Relaxed crystal structures

Zr23S32 (P1), relaxed in r2SCAN:
{"group": "P1", "cell": {"a": 7.309, "b": 7.325, "c": 20.822, "alpha": 89.9, "beta": 90.27, "gamma": 90.64}, "sites": [["Zr", "1a", 0, 0, 0], ["Zr", "1a", 0.056, 0.4905, -0.0084], ["Zr", "1a", 0.0212, 0.9917, 0.2398], ["Zr", "1a", 0.0232, 0.4699, 0.5052], ["Zr", "1a", 0.0108, 0.9883, 0.499], ["Zr", "1a", 0.0337, 0.4809, 0.2435], ["Zr", "1a", 0.0391, 0.4952, 0.749], ["Zr", "1a", 0.2619, 0.2396, 0.1272], ["Zr", "1a", 0.2528, 0.2456, 0.6163], ["Zr", "1a", 0.2829, 0.7346, 0.872], ["Zr", "1a", 0.2924, 0.7278, 0.3696], ["Zr", "1a", 0.2823, 0.2558, 0.3664], ["Zr", "1a", 0.5209, 0.9778, 0.7512], ["Zr", "1a", 0.5119, 0.5068, 0.752], ["Zr", "1a", 0.5541, 0.9899, 0.9934], ["Zr", "1a", 0.547, 0.9878, 0.5028], ["Zr", "1a", 0.4952, 0.502, 0.9915], ["Zr", "1a", 0.7652, 0.7416, 0.371], ["Zr", "1a", 0.7814, 0.245, 0.6187], ["Zr", "1a", 0.7889, 0.2263, 0.8765], ["Zr", "1a", 0.7811, 0.7549, 0.1265], ["Zr", "1a", 0.7728, 0.7603, 0.6146], ["Zr", "1a", 0.7983, 0.2146, 0.1203], ["S", "1a", 0.0254, 0.4929, 0.8709], ["S", "1a", 0.0264, 0.9895, 0.8768], ["S", "1a", 0.0263, 0.9903, 0.6233], ["S", "1a", 0.0272, 0.5113, 0.6256], ["S", "1a", 0.0314, 0.4996, 0.1198], ["S", "1a", 0.052, 0.9656, 0.1214], ["S", "1a", 0.2736, 0.2399, 0.7443], ["S", "1a", 0.2696, 0.7409, 0.2492], ["S", "1a", 0.2626, 0.7547, 0.7455], ["S", "1a", 0.2728, 0.7645, -0.0007], ["S", "1a", 0.2816, 0.2258, 0.9969], ["S", "1a", 0.269, 0.7428, 0.4954], ["S", "1a", 0.2831, 0.2356, 0.493], ["S", "1a", 0.2907, 0.2362, 0.2471], ["S", "1a", 0.5126, 0.9954, 0.6255], ["S", "1a", 0.5242, 0.9886, 0.119], ["S", "1a", 0.5362, 0.4798, 0.1171], ["S", "1a", 0.5238, 0.4921, 0.6245], ["S", "1a", 0.53, 0.4883, 0.8716], ["S", "1a", 0.5256, 0.9931, 0.8715], ["S", "1a", 0.5335, 0.4853, 0.3708], ["S", "1a", 0.5286, -0.0064, 0.3748], ["S", "1a", 0.771, 0.7344, 0.2479], ["S", "1a", 0.7685, 0.719, 0.4935], ["S", "1a", 0.7686, 0.2448, 0.4947], ["S", "1a", 0.773, 0.2678, -0.0016], ["S", "1a", 0.7779, 0.7239, 0.9964], ["S", "1a", 0.7824, 0.24, 0.2435], ["S", "1a", 0.777, 0.7448, 0.7437], ["S", "1a", 0.7723, 0.2445, 0.7471], ["S", "1a", 1.021, 0.4872, 0.3723], ["S", "1a", 1.0305, -0.0104, 0.3704]]}

BaZr4S8 (R-3m), relaxed in r2SCAN:
{"group": "R-3m", "cell": {"a": 7.314, "c": 22.848}, "sites": [["Ba", "3a", 0, 0, 0], ["Zr", "3b", 0, 0, 0.5], ["Zr", "9d", 0.5, 0, 0.5], ["S", "6c", 0, 0, 0.2309], ["S", "18h", 0.1656, 0.8344, 0.5659]]}

Zr2PS2 (R-3m), relaxed in r2SCAN:
{"group": "R-3m", "cell": {"a": 3.693, "c": 27.583}, "sites": [["Zr", "6c", 0, 0, 0.3902], ["P", "3a", 0, 0, 0], ["S", "6c", 0, 0, 0.2244]]}
